Relaxed structures: Ia-3 Tm2O3(110) on Fm-3m CaF2(110)

1 cell of Tm2O3(110) on 4 of CaF2(110), with [1-11] along [1-1-1]; the film is strained by +4.7% and +4.7% in the plane and −4.1% along its normal. The learned potential PET-MAD placed the film on the substrate, for up to three pairs of terminations. DFT then relaxed up to 6 Å on each side of the interface, with the rest of the substrate held and the rest of the film rigid, and the same atoms of each slab alone.

The interface (40 Ca, 80 F, 60 O and 40 Tm atoms), relaxed in r2SCAN+rVV10:
220
Lattice="7.6747 5.4269 0 -7.6747 5.4269 0 0 0 50.4" pbc="T T F"
F 0.003 1.426 7.368
F -3.834 4 7.376
F 0.003 4 7.376
F 3.841 4 7.376
F -3.835 6.853 7.368
F 0.003 6.853 7.368
F 3.84 6.853 7.368
F 0.003 9.427 7.376
Ca -1.916 2.713 7.556
Ca 1.922 2.713 7.556
Ca -1.916 8.14 7.556
Ca 1.921 8.14 7.556
Ca 0.001 0 9.227
Ca -3.836 5.427 9.227
Ca 0.001 5.427 9.227
Ca 3.839 5.427 9.227
F -5.754 4.078 9.332
F -1.916 4.078 9.332
F 1.921 4.078 9.332
F 5.758 4.078 9.332
F -5.754 6.775 9.33
F -1.917 6.775 9.33
F 1.921 6.775 9.33
F 5.758 6.775 9.33
F 0.001 1.355 11.214
Ca -1.918 2.713 11.25
Ca 1.919 2.713 11.25
F -3.836 4.071 11.215
F 0.001 4.071 11.215
F 3.839 4.071 11.215
F -3.836 6.782 11.214
F 0.001 6.782 11.214
F 3.839 6.782 11.214
Ca -1.918 8.14 11.25
Ca 1.919 8.14 11.25
F 0.001 9.498 11.215
Ca 0 0 13.144
F -1.919 1.357 13.144
F 1.919 1.357 13.144
F -5.756 4.07 13.144
F -1.919 4.07 13.144
F 1.919 4.07 13.144
F 5.756 4.07 13.144
Ca -3.837 5.427 13.144
Ca 0 5.427 13.144
Ca 3.837 5.427 13.144
F -1.919 6.784 13.144
F 1.919 6.784 13.144
F 0 1.357 15.062
Ca -1.919 2.713 15.062
Ca 1.919 2.713 15.062
F -3.837 4.07 15.062
F 0 4.07 15.062
F 3.837 4.07 15.062
F -3.837 6.784 15.062
F 0 6.784 15.062
F 3.837 6.784 15.062
Ca -1.919 8.14 15.062
Ca 1.919 8.14 15.062
F 0 9.497 15.062
Ca 0 0 16.981
F -1.919 1.357 16.981
F 1.919 1.357 16.981
F -5.756 4.07 16.981
F -1.919 4.07 16.981
F 1.919 4.07 16.981
F 5.756 4.07 16.981
Ca -3.837 5.427 16.981
Ca 0 5.427 16.981
Ca 3.837 5.427 16.981
F -1.919 6.784 16.981
F 1.919 6.784 16.981
F 0 1.357 18.9
Ca -1.919 2.713 18.9
Ca 1.919 2.713 18.9
F -3.837 4.07 18.9
F 0 4.07 18.9
F 3.837 4.07 18.9
F -3.837 6.784 18.9
F 0 6.784 18.9
F 3.837 6.784 18.9
Ca -1.919 8.14 18.9
Ca 1.919 8.14 18.9
F 0 9.497 18.9
F -1.884 1.345 20.812
F 1.919 1.361 20.833
F -5.729 4.077 20.811
F -1.907 4.066 20.795
F 1.923 4.059 20.829
F 5.714 4.07 20.836
Ca -3.822 5.439 20.801
Ca -0.012 5.426 20.818
Ca 3.824 5.428 20.835
F -1.915 6.793 20.825
F 1.879 6.771 20.799
Ca 0.008 10.847 20.821
Ca -1.885 2.679 22.694
F -3.735 4.052 22.708
F 0.006 4.111 22.727
F -3.831 6.781 22.727
F 3.829 6.797 22.661
Ca 1.928 8.126 22.676
F -0.024 9.511 22.69
F 0.051 1.381 22.779
Ca 1.906 2.725 22.758
F 3.756 4.072 22.826
F -0.061 6.824 22.783
Ca -1.953 8.185 22.761
F 1.939 9.469 24.485
Ca -3.802 5.308 24.57
F 1.976 6.812 24.602
F 5.625 6.757 24.57
Ca -0.021 0.037 24.702
Ca 0.004 5.604 24.702
F -1.892 9.472 24.656
F -1.706 3.991 24.776
F 1.66 4.027 24.845
F -5.568 6.779 24.808
Ca 3.797 5.274 24.853
F -2.033 6.801 24.86
O -3.913 4.073 26.421
O 0.131 9.458 26.394
Tm -2.216 2.584 26.451
Tm 1.898 8.2 26.486
O -0.158 1.588 26.635
Tm 1.898 2.659 26.638
O 3.905 3.529 26.554
O 0.161 6.685 26.725
Tm -1.643 8.213 26.695
O 3.813 6.636 26.764
O 1.612 4.214 28.111
Tm -7.409 5.383 28.1
O -1.81 3.808 28.169
Tm 3.81 4.981 28.263
Tm -3.806 5.059 28.335
O -5.437 6.679 28.257
O -2.238 6.697 28.341
O 5.972 4.222 28.446
Tm -0.286 5.453 28.491
O 1.89 9.233 28.466
O 3.953 6.694 29.748
O -0.185 1.242 29.86
Tm 1.609 2.725 29.883
O 0.156 7.071 29.978
Tm -1.912 2.686 30.097
Tm -1.936 8.114 30.057
O 3.652 3.749 30.165
O -3.648 4.117 30.319
Tm 2.207 8.076 30.276
O -0.107 4.108 30.383
Tm 4.098 5.417 31.636
O 1.993 1.533 31.664
O -2.174 6.539 31.666
Tm -0.005 0.294 31.84
Tm 0.003 5.786 31.832
O -1.583 9.53 31.8
O 1.573 9.534 31.878
O -2.015 1.549 32.011
Tm -4.113 5.402 32.037
O 2.162 6.55 32.005
O 0.105 4.099 33.286
O 3.632 4.129 33.361
Tm -2.206 8.065 33.384
O -3.691 3.732 33.494
Tm 1.905 2.691 33.593
Tm 1.907 8.115 33.593
O -0.175 7.074 33.694
O 0.179 1.251 33.825
Tm -1.657 2.741 33.803
O -3.972 6.708 33.899
Tm 0.249 5.403 35.148
O -1.848 9.258 35.176
O 1.651 9.683 35.18
Tm 3.816 5.084 35.347
O 2.24 6.696 35.309
Tm -3.864 5.021 35.353
O 5.395 6.704 35.388
O 1.819 3.845 35.523
O -1.69 4.27 35.52
Tm 7.39 5.391 35.55
O -3.74 6.712 36.798
O -0.197 6.686 36.881
Tm 1.637 8.153 36.9
O 0.147 1.649 36.998
Tm -1.932 2.691 37.107
Tm -1.929 8.117 37.106
O -4.012 3.733 37.215
Tm 2.18 2.653 37.311
O 4.012 4.121 37.332
O -0.12 9.522 37.413
Tm -3.581 5.424 38.734
O 5.486 6.539 38.76
O 2.001 6.972 38.784
Tm 0.011 0.339 38.934
O -1.587 4.094 38.894
Tm -0.013 5.734 38.924
O 1.585 4.097 38.987
Tm 3.543 5.37 39.123
O -5.529 6.566 39.092
O -2.003 7.026 39.143
O -4.013 4.104 40.479
O 0.158 9.496 40.473
Tm -2.167 2.616 40.557
O 3.952 3.721 40.707
Tm 1.928 8.068 40.836
O -0.178 1.583 40.856
Tm 1.846 2.655 40.876
O 0.159 6.592 41.005
O 3.745 6.646 41.15
Tm -1.683 8.109 41.125
Tm -7.327 5.264 42.303
O -5.428 6.518 42.304
O -1.846 3.79 42.382
Tm 3.832 4.959 42.448
O 1.678 4.353 42.475
Tm -3.877 5.027 42.457
Tm -0.377 5.268 42.628
O -2.171 6.562 42.588
O 5.945 4.476 42.662
O 1.936 9.188 42.734

The strained slab of Ia-3 Tm2O3(110) alone (60 O and 40 Tm atoms), relaxed in r2SCAN+rVV10:
100
Lattice="7.6747 5.4269 0 -7.6747 5.4269 0 0 0 30.24" pbc="T T F"
O 0.149 9.468 6.997
O -3.946 4.066 7.064
Tm -2.335 2.642 7.235
O -0.18 1.861 7.33
O 3.982 3.351 7.279
Tm 1.926 2.699 7.401
Tm 1.868 8.22 7.385
Tm -1.544 8.216 7.544
O 0.212 6.788 7.593
O 3.776 6.751 7.602
Tm -7.456 5.486 8.623
O 1.658 4.211 8.795
O -1.885 3.829 8.887
Tm 3.838 4.984 8.889
O -5.47 6.718 8.908
Tm -3.82 5.09 8.979
O -2.218 6.691 9.097
O -1.658 9.668 9.137
Tm -0.287 5.465 9.194
O 1.851 9.313 9.198
O -0.187 1.247 10.535
O 3.957 6.689 10.466
Tm 1.602 2.729 10.599
O 0.163 7.077 10.7
Tm -1.93 2.68 10.805
O 3.668 3.753 10.849
Tm -1.936 8.124 10.793
O -3.667 4.137 11.004
Tm 2.206 8.092 10.992
O -0.094 4.108 11.074
Tm 4.1 5.421 12.343
O 1.994 1.537 12.37
O -2.172 6.544 12.372
Tm -0.003 0.299 12.546
Tm 0.005 5.791 12.539
O -1.581 9.534 12.506
O 1.575 9.539 12.584
O -2.013 1.553 12.717
Tm -4.111 5.406 12.743
O 2.164 6.554 12.711
O 0.107 4.103 13.992
O 3.634 4.134 14.067
Tm -2.204 8.069 14.09
O -3.689 3.736 14.2
Tm 1.907 2.695 14.299
Tm 1.909 8.12 14.299
O -0.173 7.079 14.401
O 0.181 1.256 14.531
Tm -1.655 2.746 14.509
O -3.97 6.712 14.605
O -6.022 4.261 15.886
Tm 0.25 5.408 15.854
O -1.846 9.262 15.882
O 2.242 6.7 16.015
Tm -3.863 5.026 16.059
Tm 3.818 5.089 16.053
O 5.396 6.708 16.094
O 1.821 3.85 16.229
O -1.688 4.274 16.226
Tm 7.391 5.396 16.256
O -3.738 6.716 17.504
O -0.195 6.69 17.587
Tm 1.639 8.157 17.606
O 0.148 1.653 17.704
Tm -1.93 2.696 17.813
Tm -1.927 8.121 17.812
O -4.01 3.738 17.921
Tm 2.182 2.658 18.017
O 4.014 4.125 18.038
O -0.118 9.527 18.119
Tm -3.579 5.428 19.441
O 5.488 6.544 19.466
O 2.003 6.977 19.49
Tm 0.013 0.343 19.641
O -1.585 4.099 19.6
Tm -0.011 5.738 19.63
O 1.587 4.102 19.694
Tm 3.545 5.374 19.829
O -5.528 6.571 19.798
O -2.001 7.03 19.849
O -4.011 4.108 21.185
O 0.159 9.5 21.18
Tm -2.165 2.621 21.263
O 3.954 3.726 21.413
Tm 1.929 8.072 21.542
O -0.176 1.588 21.562
Tm 1.848 2.659 21.582
O 0.161 6.596 21.711
Tm -1.681 8.114 21.831
O 3.747 6.651 21.856
Tm -7.326 5.269 23.01
O -5.426 6.523 23.01
O -1.845 3.795 23.088
O 1.679 4.358 23.181
Tm -3.875 5.032 23.163
Tm 3.834 4.964 23.154
Tm -0.375 5.273 23.334
O -2.169 6.567 23.294
O 5.946 4.481 23.368
O 1.938 9.193 23.44

The interface (40 Ca, 80 F, 60 O and 40 Tm atoms), relaxed in r2SCAN+rVV10:
220
Lattice="7.6747 5.4269 0 -7.6747 5.4269 0 0 0 50.4" pbc="T T F"
F 0.003 1.426 7.311
F -3.834 4 7.318
F 0.003 4 7.318
F 3.841 4 7.318
F -3.835 6.853 7.311
F 0.003 6.853 7.311
F 3.84 6.853 7.311
F 0.003 9.427 7.318
Ca -1.916 2.713 7.498
Ca 1.922 2.713 7.498
Ca -1.916 8.14 7.498
Ca 1.921 8.14 7.498
Ca 0.001 0 9.169
Ca -3.836 5.427 9.169
Ca 0.001 5.427 9.169
Ca 3.839 5.427 9.169
F -5.754 4.078 9.274
F -1.916 4.078 9.274
F 1.921 4.078 9.274
F 5.758 4.078 9.274
F -5.754 6.775 9.273
F -1.917 6.775 9.273
F 1.921 6.775 9.273
F 5.758 6.775 9.273
F 0.001 1.355 11.156
Ca -1.918 2.713 11.192
Ca 1.919 2.713 11.192
F -3.836 4.071 11.157
F 0.001 4.071 11.157
F 3.839 4.071 11.157
F -3.836 6.782 11.156
F 0.001 6.782 11.156
F 3.839 6.782 11.156
Ca -1.918 8.14 11.192
Ca 1.919 8.14 11.192
F 0.001 9.498 11.157
Ca 0 0 13.086
F -1.919 1.357 13.086
F 1.919 1.357 13.086
F -5.756 4.07 13.086
F -1.919 4.07 13.086
F 1.919 4.07 13.086
F 5.756 4.07 13.086
Ca -3.837 5.427 13.086
Ca 0 5.427 13.086
Ca 3.837 5.427 13.086
F -1.919 6.784 13.086
F 1.919 6.784 13.086
F 0 1.357 15.005
Ca -1.919 2.713 15.005
Ca 1.919 2.713 15.005
F -3.837 4.07 15.005
F 0 4.07 15.005
F 3.837 4.07 15.005
F -3.837 6.784 15.005
F 0 6.784 15.005
F 3.837 6.784 15.005
Ca -1.919 8.14 15.005
Ca 1.919 8.14 15.005
F 0 9.497 15.005
Ca 0 0 16.923
F -1.919 1.357 16.923
F 1.919 1.357 16.923
F -5.756 4.07 16.923
F -1.919 4.07 16.923
F 1.919 4.07 16.923
F 5.756 4.07 16.923
Ca -3.837 5.427 16.923
Ca 0 5.427 16.923
Ca 3.837 5.427 16.923
F -1.919 6.784 16.923
F 1.919 6.784 16.923
F 0 1.357 18.842
Ca -1.919 2.713 18.842
Ca 1.919 2.713 18.842
F -3.837 4.07 18.842
F 0 4.07 18.842
F 3.837 4.07 18.842
F -3.837 6.784 18.842
F 0 6.784 18.842
F 3.837 6.784 18.842
Ca -1.919 8.14 18.842
Ca 1.919 8.14 18.842
F 0 9.497 18.842
Ca 7.663 5.43 20.736
F 5.746 6.782 20.726
F 1.901 9.5 20.748
F -1.918 4.086 20.775
F 1.944 4.066 20.765
Ca -3.845 5.435 20.772
Ca 0.013 5.425 20.787
Ca 3.845 5.421 20.755
F -5.75 6.784 20.771
F -1.912 6.782 20.762
F 1.916 6.78 20.75
F -1.926 9.485 20.774
F -0.045 1.386 22.609
Ca -1.935 2.75 22.633
F 3.843 6.786 22.636
Ca 1.89 8.125 22.636
Ca 1.951 2.709 22.688
F -3.93 4.079 22.708
F 0.099 4.081 22.728
F 3.872 4.07 22.732
F -3.798 6.786 22.684
F -0.001 6.779 22.689
Ca -1.905 8.098 22.697
F -0.032 9.492 22.67
Ca -0.035 0.067 24.485
F 1.858 1.328 24.474
F -1.904 3.995 24.491
F 1.985 6.783 24.502
F 5.693 6.783 24.524
Ca 3.839 5.448 24.598
F -1.857 6.693 24.61
Ca -3.834 5.435 24.675
F 1.767 9.424 24.746
F 2.036 4.004 24.841
Ca 0.035 5.351 24.765
F -1.906 9.387 24.851
O -0.028 1.154 26.395
O -3.984 7.094 26.424
Tm 2.203 8.06 26.415
Tm -1.904 2.511 26.477
Tm 1.624 2.609 26.635
O -0.26 3.945 26.646
O -3.647 3.996 26.553
O 3.786 6.588 26.599
O 0.21 6.988 26.61
Tm -1.911 7.771 26.576
O -1.815 9.481 27.887
Tm -4.123 5.502 28.033
O 1.666 9.424 28.023
O 2.118 4.389 28.119
Tm 0.058 5.423 28.208
Tm -0.048 0.072 28.272
Tm 4.113 5.44 28.442
O -2.043 6.511 28.357
O -1.786 1.52 28.484
O 1.764 1.454 28.528
Tm -1.63 8.171 29.824
O -0.244 3.914 29.857
O -3.792 4.346 29.85
Tm 1.921 3.156 29.992
O 0.333 6.885 29.98
O 3.481 6.891 30.044
Tm 1.895 8.52 30.034
Tm -2.217 2.776 30.218
O 4.107 3.933 30.177
O -0.102 9.759 30.203
O 2.029 1.464 31.468
O -2.119 6.921 31.543
Tm -0.282 5.43 31.566
O 5.908 6.523 31.675
Tm -3.846 5.482 31.775
Tm 3.831 5.48 31.775
O 1.749 4.439 31.876
O -5.572 4.043 32.006
Tm -7.408 5.533 31.984
O -2.048 4.073 32.081
Tm 2.172 2.768 33.33
O 0.076 6.623 33.358
O 3.575 7.048 33.361
Tm -1.941 2.386 33.534
O 4.164 4.061 33.49
Tm -1.935 7.876 33.529
O -0.357 9.496 33.569
O 0.233 1.635 33.702
O -3.932 6.637 33.704
Tm 1.638 8.183 33.731
O -1.816 4.077 34.98
O 1.727 4.05 35.062
Tm 3.56 5.518 35.082
O -5.605 4.441 35.18
Tm -0.008 0.056 35.288
Tm -0.006 5.482 35.288
O 5.586 6.525 35.397
Tm -3.571 5.445 35.493
O -1.739 6.912 35.514
O 1.804 6.887 35.595
Tm -1.653 2.782 36.844
O 3.916 4.324 36.872
O -0.25 9.331 36.874
O 0.341 1.468 37.008
Tm 1.919 3.086 37.047
Tm 1.926 8.578 37.04
O -4.178 6.899 37.085
O -3.589 3.915 37.213
O -0.091 4.34 37.219
Tm -2.189 8.194 37.245
O 2.004 6.888 38.569
O -2.093 1.525 38.66
Tm 7.395 5.455 38.674
O -1.766 6.532 38.806
Tm -3.837 5.49 38.877
Tm 3.841 5.47 38.865
O -5.922 4.439 38.955
O 2.093 4.007 39.134
Tm 0.286 5.51 39.072
O 5.642 4.047 39.202
O 0.073 1.215 40.538
Tm 2.176 8.245 40.51
O -3.539 4.067 40.607
O -4.098 7.021 40.585
Tm -1.933 2.461 40.743
O -0.291 4.094 40.831
O 3.775 6.59 40.837
Tm -1.935 7.802 40.822
O 0.246 7.007 40.907
Tm 1.705 2.841 41.11
O 5.808 4.116 42.186
O 1.709 9.52 42.21
Tm -4.196 5.553 42.257
Tm 0.032 0.132 42.42
Tm 0.001 5.51 42.397
O 2.088 4.643 42.494
O -2.062 6.178 42.539
Tm 4.219 5.451 42.583
O -1.827 1.478 42.726
O 1.783 1.405 42.789

The strained slab of Ia-3 Tm2O3(110) alone (60 O and 40 Tm atoms), relaxed in r2SCAN+rVV10:
100
Lattice="7.6747 5.4269 0 -7.6747 5.4269 0 0 0 30.24" pbc="T T F"
O -0.049 1.147 6.989
O -4.043 7.27 7.112
O -3.584 3.905 7.182
Tm 2.309 8.058 7.151
Tm -1.878 2.383 7.304
O 0.247 7.149 7.284
Tm -1.927 7.706 7.303
Tm 1.54 2.601 7.442
O -0.342 3.844 7.444
O 3.768 6.612 7.359
O -1.824 9.415 8.505
Tm -4.097 5.469 8.56
O 1.75 9.418 8.673
O 2.09 4.372 8.802
Tm 0.084 5.431 8.781
Tm 7.646 5.42 8.83
O -2.038 6.491 8.975
Tm 4.091 5.381 9.094
O -1.746 1.418 9.203
O 1.71 1.419 9.194
O -0.242 3.917 10.517
O -3.769 4.362 10.468
Tm -1.605 8.159 10.495
O 0.329 6.886 10.633
Tm 1.901 3.143 10.677
O 3.486 6.876 10.696
Tm 1.92 8.512 10.691
O 4.11 3.904 10.839
O -0.087 9.745 10.827
Tm -2.199 2.776 10.877
O 2.036 1.453 12.12
Tm -0.275 5.419 12.218
O -2.112 6.911 12.195
O 5.915 6.513 12.327
Tm -3.839 5.472 12.427
Tm 3.838 5.47 12.427
O 1.756 4.429 12.528
Tm -7.401 5.522 12.636
O -5.565 4.032 12.658
O -2.041 4.062 12.733
Tm 2.179 2.758 13.982
O 0.083 6.612 14.01
O 3.582 7.038 14.013
O 4.171 4.05 14.142
Tm -1.934 2.376 14.186
Tm -1.928 7.866 14.181
O -0.349 9.485 14.221
O 0.241 1.624 14.354
O -3.925 6.627 14.356
Tm 1.646 8.173 14.383
O -1.809 4.066 15.632
O 1.734 4.04 15.714
Tm 3.567 5.507 15.734
O -5.597 4.43 15.832
Tm -0.001 0.046 15.94
Tm 0.002 5.471 15.94
O 5.593 6.514 16.049
Tm -3.564 5.434 16.145
O -1.732 6.902 16.166
O 1.811 6.877 16.247
Tm -1.646 2.771 17.496
O 3.924 4.314 17.524
O -0.243 9.32 17.526
O 0.348 1.457 17.66
Tm 1.926 3.076 17.699
O -4.171 6.889 17.737
Tm 1.934 8.568 17.692
O -3.582 3.904 17.865
O -0.084 4.33 17.871
Tm -2.182 8.183 17.897
O 2.011 6.877 19.221
O -2.086 1.515 19.312
Tm 7.402 5.445 19.326
Tm -3.83 5.479 19.529
Tm 3.848 5.459 19.517
O -1.759 6.521 19.458
O -5.915 4.428 19.607
Tm 0.293 5.5 19.724
O 2.101 3.997 19.786
O 5.649 4.037 19.854
O 0.08 1.205 21.189
O -4.09 7.01 21.236
Tm 2.183 8.234 21.162
O -3.531 4.056 21.259
Tm -1.926 2.451 21.395
O -0.284 4.083 21.483
O 3.782 6.579 21.489
Tm -1.927 7.792 21.474
O 0.253 6.996 21.559
Tm 1.712 2.83 21.762
O -1.86 9.532 22.838
Tm -4.189 5.543 22.909
O 1.717 9.51 22.862
Tm 0.008 5.5 23.049
Tm 0.039 0.122 23.072
O 2.096 4.633 23.145
Tm 4.226 5.441 23.235
O -2.055 6.167 23.191
O 1.79 1.394 23.441
O -1.82 1.468 23.378
